Relaxed structures from a DFT study of interstitial N at the Σ3 (112)[1-10] symmetric tilt grain boundary in CsCl-type NiAl

They can include metastable forms and reference structures, such as a clean host or a free molecule. Learned potentials proposed many of the starting structures, and made any amorphous part.

A periodic cell (Al88NNi88), relaxed in r2SCAN with the first 24 atoms held:
177
Lattice="8.0999 4.9602 0 -8.0999 4.9602 0 0 0 25.9508" pbc="T T T"
Al -1.013 0.835 0
Ni -5.063 3.319 0
Ni -1.013 3.319 0
Ni 3.037 3.319 0
Al -5.063 5.794 0
Al -1.012 5.795 0
Al 3.037 5.795 0
Ni -1.012 8.279 0
Al -3.038 2.48 1.306
Al 1.012 2.48 1.306
Ni -7.088 4.926 1.26
Ni -3.038 4.926 1.26
Ni 1.012 4.926 1.26
Ni 5.063 4.926 1.26
Al -3.037 7.44 1.306
Al 1.012 7.44 1.306
Al -3.038 2.48 24.645
Al 1.012 2.48 24.645
Al -3.037 7.44 24.645
Al 1.012 7.44 24.645
Ni -7.088 4.926 24.691
Ni -3.038 4.926 24.691
Ni 1.012 4.926 24.691
Ni 5.063 4.926 24.691
Ni -1.011 1.643 2.347
Ni 3.035 6.613 2.345
Al -5.064 4.143 2.38
Al -1.012 4.134 2.376
Al 3.036 4.14 2.381
Ni -5.065 6.614 2.36
Ni -1.013 6.596 2.357
Al -1.014 9.092 2.372
Al 5.056 5.792 3.547
Al 1.011 0.833 3.56
Ni -3.039 3.33 3.571
Ni 1.016 3.325 3.583
Ni 5.057 3.332 3.577
Al -3.042 5.795 3.557
Al 1.015 5.789 3.552
Ni 1.011 8.285 3.578
Al -1.014 2.489 4.704
Al 3.032 2.503 4.743
Ni -5.067 4.991 4.731
Ni -1.01 4.975 4.717
Ni 3.036 4.985 4.729
Ni 7.075 4.967 4.699
Al -1.017 7.451 4.708
Al 3.032 7.461 4.709
Ni 5.046 6.654 5.846
Ni 0.993 1.68 5.899
Al -3.046 4.164 5.89
Al 1.02 4.156 5.905
Al 5.056 4.153 5.902
Ni -3.036 6.645 5.874
Ni 1.011 6.644 5.87
Al 1.007 9.117 5.888
Al -1.028 0.812 7
Ni -1.03 3.331 7.03
Al -1.006 5.79 7.046
Ni -5.072 3.322 7.066
Al -5.048 5.803 7.063
Al 3.045 5.807 7.054
Ni -1.007 8.248 7.06
Ni 3.057 3.335 7.15
Al -3.086 2.5 8.202
Al 1.024 2.499 8.237
Ni -3.002 4.941 8.249
Ni -7.067 4.951 8.204
Ni 1.03 5.021 8.199
Ni 5.06 4.951 8.243
Al -3.01 7.435 8.244
Al 1.018 7.465 8.236
Ni -1.292 1.427 9.284
Al -0.97 4.117 9.417
Al -5.056 4.166 9.399
Al 3.067 4.175 9.442
Ni -4.985 6.595 9.383
Ni -0.988 6.568 9.393
Ni 3.031 6.646 9.397
Al -1.006 9.031 9.397
N 0.075 2.518 9.908
Al 1.016 0.909 10.572
Ni -3.046 3.346 10.625
Ni 5.097 3.31 10.633
Al -3.006 5.79 10.607
Al 5 5.778 10.641
Al 1.026 5.904 10.602
Ni 1.012 8.366 10.62
Ni 1.225 3.595 10.899
Al -0.973 2.498 11.621
Al 3.113 2.496 11.706
Ni -5.068 5.045 11.699
Ni 7.091 4.992 11.731
Al -0.993 7.459 11.684
Al 3.034 7.51 11.683
Ni -1 5.022 11.75
Ni 3.02 5.063 11.795
Ni 1.033 1.659 13
Al 5.072 4.15 13.006
Al -3.034 4.154 12.974
Ni -3.017 6.623 12.996
Ni 1.014 6.65 13.005
Ni 5.064 6.625 12.97
Al 1.015 9.122 12.993
Al 1.017 4.182 13.122
Ni -5.063 5.009 14.237
Al -0.998 2.504 14.274
Al 3.044 2.495 14.316
Ni -1.027 5.029 14.27
Ni 3.055 5 14.31
Ni 7.094 5.018 14.262
Al 3.039 7.441 14.296
Al -1.005 7.473 14.299
Ni -3.032 3.333 15.312
Al 1.021 0.838 15.381
Ni 1.016 3.317 15.393
Ni 5.07 3.33 15.358
Al -3.042 5.803 15.382
Al 1.015 5.808 15.396
Al 5.08 5.808 15.377
Ni 1.021 8.296 15.35
Al -5.051 4.146 16.544
Ni -0.997 1.66 16.566
Al 3.046 4.146 16.578
Al -1.015 4.151 16.557
Ni -5.057 6.609 16.586
Ni -1.016 6.617 16.574
Ni 3.053 6.612 16.577
Al -1.004 9.114 16.555
Al -3.028 2.494 17.707
Al 1.017 2.485 17.734
Ni -7.074 4.96 17.721
Ni -3.039 4.97 17.729
Ni 1.013 4.964 17.735
Ni 5.075 4.971 17.728
Al 1.018 7.447 17.715
Al -3.034 7.452 17.724
Al -1.004 0.833 18.897
Ni -5.055 3.301 18.864
Ni -1.013 3.305 18.875
Ni 3.042 3.301 18.888
Al -5.059 5.789 18.905
Al -1.012 5.793 18.9
Al 3.044 5.792 18.902
Ni -1.008 8.266 18.869
Al 1.017 9.108 20.049
Ni 1.016 1.675 20.086
Al 1.013 4.15 20.056
Al -3.036 4.152 20.051
Al 5.069 4.153 20.052
Ni -3.037 6.642 20.085
Ni 1.014 6.637 20.077
Ni 5.068 6.642 20.075
Al -1.011 2.492 21.235
Al 3.039 2.491 21.241
Ni -5.061 4.975 21.228
Ni -1.012 4.977 21.226
Ni 3.041 4.976 21.226
Ni 7.092 4.977 21.223
Al -1.009 7.454 21.233
Al 3.041 7.451 21.231
Al 1.013 0.83 22.398
Ni -3.037 3.329 22.373
Ni 1.013 3.328 22.377
Ni 5.066 3.329 22.374
Al -3.036 5.791 22.398
Al 1.014 5.791 22.395
Al 5.065 5.792 22.394
Ni 1.016 8.287 22.374
Ni -1.012 1.647 23.603
Al -5.062 4.137 23.572
Al -1.013 4.138 23.572
Al 3.039 4.138 23.572
Ni -5.062 6.606 23.604
Ni -1.012 6.607 23.6
Ni 3.038 6.607 23.598
Al -1.012 9.098 23.57

A slab (Al88NNi88), relaxed in r2SCAN with the first 24 atoms held:
177
Lattice="8.0999 4.9602 0 -8.0999 4.9602 0 0 0 37.57" pbc="T T F"
Al -3.037 2.486 18.064
Al 1.013 2.486 18.064
Ni -7.087 4.933 18.107
Ni -3.037 4.933 18.107
Ni 1.013 4.933 18.107
Ni 5.063 4.933 18.107
Al -3.037 7.446 18.064
Al 1.013 7.446 18.064
Al -1.012 0.849 19.371
Ni -5.062 3.335 19.375
Ni -1.012 3.335 19.375
Ni 3.038 3.335 19.375
Al -5.062 5.809 19.371
Al -1.012 5.809 19.371
Al 3.038 5.809 19.371
Ni -1.012 8.295 19.375
Ni -7.087 4.955 20.629
Ni -3.037 4.955 20.629
Ni 1.013 4.955 20.629
Ni 5.063 4.955 20.629
Al -3.037 2.508 20.678
Al 1.013 2.507 20.678
Al -3.037 7.468 20.678
Al 1.013 7.468 20.678
N 3.037 3.923 6.181
Al 1.178 4.117 6.432
Al 4.895 4.118 6.431
Al -3.034 4.106 6.498
Al 1.008 9.066 6.498
Ni 0.971 1.526 6.676
Ni -2.997 6.485 6.676
Ni 0.987 6.585 6.681
Ni 5.088 6.586 6.68
Al -0.993 2.485 7.511
Al 3.037 2.47 7.48
Al -1.033 7.445 7.511
Al 3.037 7.525 7.513
Ni -5.063 5.003 7.614
Ni -0.941 4.96 7.553
Ni 7.016 4.96 7.552
Ni 3.037 5.161 7.724
Al 0.988 0.806 8.843
Ni -3.011 3.309 8.812
Ni 0.986 3.275 8.788
Ni 5.088 3.276 8.787
Al -3.013 5.766 8.843
Ni 0.986 8.269 8.812
Al 0.995 5.777 8.856
Al 5.08 5.778 8.856
Al -1.01 4.146 9.937
Al 3.038 4.146 9.949
Al -5.062 4.156 9.931
Ni 3.038 6.632 9.914
Ni -5.062 6.671 9.918
Al -1.015 9.107 9.937
Ni -1.024 1.678 9.963
Ni -1.001 6.639 9.963
Al -3.041 2.48 11.14
Al 1.012 2.477 11.133
Ni 0.994 4.944 11.146
Ni 5.083 4.945 11.146
Ni -7.091 4.953 11.141
Ni -3.033 4.953 11.141
Al -3.036 7.438 11.133
Al 1.017 7.439 11.14
Al -1.009 0.833 12.302
Ni -5.062 3.298 12.26
Ni -1.011 3.307 12.289
Ni 3.038 3.308 12.275
Al -5.062 5.793 12.282
Al -1.015 5.793 12.301
Al 3.038 5.792 12.286
Ni -1.013 8.266 12.29
Ni 1.016 1.665 13.482
Al -3.042 4.144 13.464
Al 1.016 4.144 13.467
Al 5.061 4.144 13.467
Ni -3.04 6.625 13.481
Ni 1.012 6.633 13.484
Ni 5.064 6.632 13.484
Al 1.019 9.104 13.464
Al -1.012 2.488 14.646
Al 3.038 2.491 14.642
Ni -5.062 4.981 14.636
Ni -1.011 4.972 14.632
Ni 3.039 4.973 14.628
Ni 7.088 4.972 14.631
Al -1.011 7.448 14.647
Al 3.038 7.451 14.639
Al 1.012 0.833 15.808
Ni -3.039 3.331 15.79
Ni 1.012 3.328 15.789
Ni 5.065 3.328 15.789
Al -3.036 5.793 15.807
Al 1.014 5.794 15.807
Al 5.062 5.794 15.807
Ni 1.016 8.292 15.79
Ni -1.012 1.652 17.017
Al -5.062 4.143 16.986
Al -1.012 4.142 16.986
Al 3.038 4.144 16.984
Ni -5.062 6.615 17.017
Ni -1.013 6.612 17.017
Ni 3.038 6.613 17.016
Al -1.011 9.102 16.986
Ni -1.012 1.668 21.723
Ni -5.062 6.629 21.723
Ni -1.012 6.628 21.723
Ni 3.038 6.629 21.723
Al -5.062 4.16 21.758
Al -1.012 4.16 21.757
Al 3.038 4.16 21.757
Al -1.012 9.12 21.757
Al 1.013 0.85 22.933
Al -3.037 5.81 22.933
Al 1.013 5.81 22.933
Al 5.063 5.81 22.933
Ni -3.037 3.346 22.957
Ni 1.014 3.347 22.957
Ni 5.063 3.347 22.957
Ni 1.013 8.307 22.957
Al -1.011 2.504 24.09
Al 3.038 2.504 24.09
Ni -5.061 4.99 24.106
Ni -1.011 4.99 24.106
Ni 3.039 4.99 24.106
Ni 7.089 4.99 24.106
Al -1.012 7.464 24.09
Al 3.038 7.464 24.09
Ni 1.013 1.689 25.271
Al -3.036 4.169 25.286
Al 1.013 4.169 25.286
Al 5.064 4.169 25.286
Ni -3.037 6.649 25.272
Ni 1.013 6.649 25.271
Ni 5.063 6.65 25.271
Al 1.013 9.129 25.286
Al -1.012 0.849 26.434
Ni -5.062 3.315 26.431
Ni -1.012 3.315 26.431
Ni 3.038 3.315 26.431
Al -5.062 5.809 26.434
Al -1.012 5.809 26.434
Al 3.038 5.809 26.434
Ni -1.012 8.275 26.431
Al -3.037 2.522 27.633
Al 1.013 2.522 27.633
Ni -7.087 5.019 27.626
Ni -3.037 5.019 27.626
Ni 1.013 5.019 27.625
Ni 5.063 5.02 27.626
Al -3.037 7.482 27.633
Al 1.013 7.482 27.633
Al -5.062 4.146 28.73
Al -1.012 4.145 28.73
Al 3.038 4.146 28.73
Al -1.012 9.106 28.73
Ni -1.012 1.666 28.763
Ni -5.062 6.627 28.763
Ni -1.012 6.626 28.763
Ni 3.038 6.627 28.763
Ni -3.038 3.36 29.966
Ni 1.012 3.36 29.966
Ni 5.062 3.36 29.966
Ni 1.012 8.32 29.966
Al 1.013 0.858 30.067
Al -3.037 5.819 30.068
Al 1.013 5.818 30.067
Al 5.063 5.818 30.067
Ni -5.062 4.915 30.917
Ni -1.012 4.915 30.917
Ni 3.038 4.915 30.917
Ni 7.088 4.915 30.917
Al -1.013 2.484 31.066
Al 3.037 2.484 31.067
Al -1.013 7.444 31.066
Al 3.037 7.444 31.066

A slab (Al88NNi88), relaxed in r2SCAN with the first 24 atoms held:
177
Lattice="8.0999 4.9602 0 -8.0999 4.9602 0 0 0 37.57" pbc="T T F"
Al -3.037 2.486 18.064
Al 1.013 2.486 18.064
Ni -7.087 4.933 18.107
Ni -3.037 4.933 18.107
Ni 1.013 4.933 18.107
Ni 5.063 4.933 18.107
Al -3.037 7.446 18.064
Al 1.013 7.446 18.064
Al -1.012 0.849 19.371
Ni -5.062 3.335 19.375
Ni -1.012 3.335 19.375
Ni 3.038 3.335 19.375
Al -5.062 5.809 19.371
Al -1.012 5.809 19.371
Al 3.038 5.809 19.371
Ni -1.012 8.295 19.375
Ni -7.087 4.955 20.629
Ni -3.037 4.955 20.629
Ni 1.013 4.955 20.629
Ni 5.063 4.955 20.629
Al -3.037 2.508 20.678
Al 1.013 2.507 20.678
Al -3.037 7.468 20.678
Al 1.013 7.468 20.678
N 1.83 2.74 5.85
Al 1.003 4.253 6.391
Ni 0.802 1.448 6.542
Al -3.02 4.1 6.525
Al 5.107 4.121 6.481
Al 0.999 9.019 6.519
Ni -2.956 6.523 6.639
Ni 5.065 6.535 6.667
Ni 1.02 6.588 6.687
Al 3.036 2.459 7.257
Al -1 7.438 7.546
Al 3.056 7.459 7.511
Al -1.059 2.481 7.583
Ni -5.049 4.96 7.636
Ni -0.969 4.964 7.624
Ni 7.079 4.96 7.639
Ni 3.077 5.027 7.651
Ni 1.006 3.288 8.747
Al 1.011 0.807 8.808
Ni 5.045 3.293 8.755
Al -3.029 5.76 8.821
Ni 1.021 8.244 8.837
Ni -3.035 3.275 8.854
Al 1.035 5.76 8.859
Al 5.065 5.768 8.864
Ni -5.067 6.676 9.837
Al 3.032 4.149 9.926
Al -5.065 4.164 9.947
Ni -1.008 6.619 9.945
Al -1.028 9.091 9.948
Ni -1.002 1.67 9.976
Al -0.995 4.135 9.951
Ni 3.041 6.655 9.973
Al 1.029 2.482 11.106
Ni -7.107 4.949 11.132
Ni -3.035 4.949 11.136
Al -3.051 7.436 11.109
Al -3.029 2.475 11.161
Ni 1.021 4.963 11.175
Ni 5.059 4.95 11.163
Al 1.007 7.44 11.153
Al -1.011 0.826 12.304
Ni -5.062 3.316 12.28
Ni -0.99 3.3 12.285
Ni 3.037 3.311 12.271
Al -5.067 5.805 12.258
Al -1.017 5.788 12.297
Al 3.042 5.798 12.306
Ni -1.03 8.254 12.28
Ni 1.02 1.666 13.469
Al -3.033 4.143 13.461
Al 1.02 4.139 13.474
Al 5.06 4.139 13.471
Ni -3.044 6.627 13.466
Ni 1.01 6.627 13.488
Ni 5.068 6.627 13.498
Al 1.008 9.104 13.46
Al -1.005 2.484 14.648
Al 3.039 2.486 14.639
Ni -5.061 4.975 14.609
Ni -1.01 4.963 14.626
Ni 3.039 4.972 14.637
Ni 7.088 4.97 14.636
Al -1.018 7.442 14.645
Al 3.037 7.45 14.646
Al 1.017 0.831 15.802
Ni -3.035 3.326 15.787
Ni 1.017 3.327 15.793
Ni 5.062 3.326 15.791
Al -3.039 5.791 15.801
Al 1.011 5.791 15.81
Al 5.063 5.791 15.812
Ni 1.01 8.287 15.784
Ni -1.01 1.65 17.019
Al -5.062 4.144 16.979
Al -1.012 4.142 16.985
Al 3.038 4.142 16.987
Ni -5.062 6.613 17.017
Ni -1.015 6.61 17.019
Ni 3.037 6.613 17.018
Al -1.011 9.1 16.987
Ni -1.012 1.669 21.723
Ni -5.062 6.629 21.723
Ni -1.012 6.628 21.723
Ni 3.038 6.629 21.723
Al -5.062 4.16 21.757
Al -1.012 4.16 21.757
Al 3.038 4.16 21.757
Al -1.012 9.12 21.757
Al 1.013 0.85 22.933
Al -3.037 5.81 22.933
Al 1.013 5.81 22.933
Al 5.063 5.81 22.933
Ni -3.036 3.347 22.957
Ni 1.013 3.347 22.956
Ni 5.063 3.347 22.957
Ni 1.013 8.307 22.957
Al -1.012 2.504 24.09
Al 3.038 2.504 24.09
Ni -5.062 4.99 24.106
Ni -1.012 4.99 24.106
Ni 3.038 4.991 24.106
Ni 7.088 4.99 24.106
Al -1.012 7.464 24.089
Al 3.038 7.464 24.09
Ni 1.013 1.69 25.271
Al -3.037 4.169 25.286
Al 1.013 4.169 25.286
Al 5.063 4.169 25.286
Ni -3.037 6.65 25.271
Ni 1.013 6.65 25.271
Ni 5.063 6.65 25.271
Al 1.013 9.13 25.286
Al -1.012 0.849 26.433
Ni -5.062 3.315 26.43
Ni -1.012 3.315 26.431
Ni 3.038 3.315 26.431
Al -5.062 5.81 26.433
Al -1.012 5.809 26.433
Al 3.038 5.809 26.433
Ni -1.012 8.275 26.43
Al -3.037 2.522 27.633
Al 1.013 2.522 27.633
Ni -7.087 5.02 27.626
Ni -3.037 5.02 27.625
Ni 1.013 5.02 27.625
Ni 5.063 5.02 27.626
Al -3.037 7.482 27.633
Al 1.012 7.482 27.633
Al -5.063 4.146 28.729
Al -1.013 4.146 28.729
Al 3.037 4.146 28.729
Al -1.013 9.106 28.729
Ni -1.013 1.667 28.763
Ni -5.062 6.627 28.763
Ni -1.013 6.627 28.763
Ni 3.037 6.627 28.763
Ni -3.039 3.36 29.966
Ni 1.011 3.36 29.966
Ni 5.061 3.36 29.966
Ni 1.011 8.32 29.966
Al 1.012 0.859 30.067
Al -3.038 5.819 30.067
Al 1.012 5.819 30.067
Al 5.062 5.819 30.067
Ni -5.063 4.915 30.917
Ni -1.013 4.915 30.917
Ni 3.037 4.915 30.917
Ni 7.087 4.915 30.917
Al -1.013 2.484 31.066
Al 3.037 2.484 31.066
Al -1.013 7.444 31.066
Al 3.037 7.444 31.066

A slab (Al88NNi88), relaxed in r2SCAN with the first 24 atoms held:
177
Lattice="8.0999 4.9602 0 -8.0999 4.9602 0 0 0 37.57" pbc="T T F"
Al -3.037 2.486 18.064
Al 1.013 2.486 18.064
Ni -7.087 4.933 18.107
Ni -3.037 4.933 18.107
Ni 1.013 4.933 18.107
Ni 5.063 4.933 18.107
Al -3.037 7.446 18.064
Al 1.013 7.446 18.064
Al -1.012 0.849 19.371
Ni -5.062 3.335 19.375
Ni -1.012 3.335 19.375
Ni 3.038 3.335 19.375
Al -5.062 5.809 19.371
Al -1.012 5.809 19.371
Al 3.038 5.809 19.371
Ni -1.012 8.295 19.375
Ni -7.087 4.955 20.629
Ni -3.037 4.955 20.629
Ni 1.013 4.955 20.629
Ni 5.063 4.955 20.629
Al -3.037 2.508 20.678
Al 1.013 2.507 20.678
Al -3.037 7.468 20.678
Al 1.013 7.468 20.678
Al -3.041 4.102 6.502
Al 1.009 4.101 6.502
Al 5.059 4.101 6.502
Al 1.009 9.062 6.502
Ni 1.01 1.573 6.649
Ni -3.04 6.533 6.649
Ni 1.01 6.533 6.649
Ni 5.06 6.533 6.649
Al -1.015 2.478 7.5
Al 3.035 2.478 7.5
Al -1.015 7.438 7.5
Al 3.035 7.438 7.5
Ni -5.066 4.98 7.603
Ni -1.016 4.98 7.603
Ni 3.034 4.98 7.603
Ni 7.084 4.98 7.603
Al 1.01 0.805 8.838
Ni -3.039 3.285 8.804
Ni 1.011 3.285 8.803
Ni 5.061 3.285 8.803
Al -3.04 5.766 8.838
Al 1.01 5.765 8.838
Al 5.06 5.766 8.838
Ni 1.011 8.245 8.803
Ni -1.014 1.681 9.945
Al -5.064 4.145 9.934
Al -1.014 4.145 9.934
Al 3.036 4.145 9.934
Ni -5.064 6.641 9.945
Ni -1.014 6.641 9.945
Ni 3.036 6.641 9.945
Al -1.014 9.105 9.934
Al -3.039 2.471 11.134
Al 1.011 2.471 11.134
Ni -7.089 4.941 11.143
Ni -3.039 4.941 11.143
Ni 1.011 4.941 11.143
Ni 5.062 4.941 11.143
Al -3.039 7.431 11.134
Al 1.011 7.431 11.134
Al -1.013 0.828 12.291
Ni -5.063 3.301 12.278
Ni -1.013 3.301 12.278
Ni 3.037 3.301 12.277
Al -5.063 5.788 12.291
Al -1.013 5.788 12.291
Al 3.037 5.788 12.291
Ni -1.013 8.261 12.278
Ni 1.012 1.664 13.48
Al -3.038 4.139 13.464
Al 1.012 4.139 13.464
Al 5.062 4.139 13.464
Ni -3.038 6.624 13.48
Ni 1.012 6.624 13.48
Ni 5.062 6.624 13.48
Al 1.012 9.099 13.465
Al -1.013 2.483 14.644
Al 3.038 2.483 14.644
Ni -5.063 4.968 14.628
Ni -1.012 4.967 14.627
Ni 3.037 4.968 14.627
Ni 7.087 4.968 14.627
Al -1.013 7.444 14.644
Al 3.038 7.444 14.643
Al 1.012 0.83 15.806
Ni -3.037 3.327 15.789
Ni 1.013 3.326 15.789
Ni 5.063 3.327 15.789
Al -3.037 5.79 15.806
Al 1.012 5.79 15.805
Al 5.062 5.791 15.805
Ni 1.013 8.287 15.789
Ni -1.013 1.651 17.018
Al -5.062 4.141 16.985
Al -1.012 4.141 16.985
Al 3.038 4.141 16.985
Ni -5.062 6.611 17.018
Ni -1.012 6.612 17.017
Ni 3.037 6.612 17.017
Al -1.012 9.101 16.985
Ni -1.01 1.668 21.727
Ni -5.064 6.627 21.727
Ni -1.015 6.627 21.721
Ni 3.04 6.627 21.721
Al -5.063 4.16 21.761
Al -1.012 4.157 21.753
Al 3.038 4.157 21.753
Al -1.012 9.12 21.761
Al 1.012 0.847 22.945
Ni 1.012 3.345 22.947
Al -3.042 5.81 22.934
Al 1.012 5.807 22.924
Al 5.067 5.81 22.934
Ni -3.03 3.347 22.958
Ni 5.054 3.348 22.957
Ni 1.012 8.299 22.967
Al -1.005 2.5 24.098
Al 3.029 2.499 24.098
Ni -5.059 4.985 24.122
Ni -1.014 4.988 24.095
Ni 3.037 4.988 24.094
Ni 7.083 4.986 24.122
Al -1.021 7.462 24.084
Al 3.045 7.462 24.084
Ni 1.011 6.644 25.248
Ni 1.011 1.683 25.306
Al -3.027 4.167 25.29
Al 1.012 4.156 25.267
Al 5.05 4.167 25.289
Ni -3.047 6.649 25.275
Ni 5.07 6.649 25.274
Al 1.011 9.131 25.293
Ni -5.047 3.315 26.418
Ni 3.022 3.313 26.45
Al -1.016 5.805 26.42
Al 3.038 5.805 26.42
Ni -1.031 8.275 26.419
Al -1.016 0.844 26.451
Ni -1 3.313 26.45
Al -5.062 5.804 26.451
Al -3.025 2.512 27.639
Ni -3.02 5.005 27.634
Ni 1.011 5.007 27.564
Ni 5.041 5.006 27.634
Al -3.053 7.472 27.639
Al 1.01 7.49 27.584
Al 1.011 2.512 27.68
Ni -7.089 5.007 27.662
Al -5.044 4.139 28.725
Ni -1.024 6.63 28.727
Ni 3.045 6.63 28.727
Al -1.035 9.099 28.726
Ni -1.029 1.651 28.789
Al -1.003 4.136 28.764
Al 3.023 4.136 28.764
Ni -5.049 6.61 28.789
Al 1.01 5.93 29.863
Ni 1.01 8.333 29.924
Ni -3.024 3.334 29.986
Ni 5.044 3.333 29.986
Al 1.01 0.839 30.11
Ni 1.009 3.288 30.121
Al -2.963 5.76 30.112
Al 4.984 5.76 30.112
Ni -5.044 4.893 30.922
Ni 7.064 4.893 30.923
Ni -0.813 4.814 31.032
Ni 2.834 4.813 31.031
Al -1.005 7.439 31.049
Al 3.025 7.439 31.049
Al -1.108 2.38 31.106
Al 3.127 2.38 31.105
N 1.01 4.761 31.376
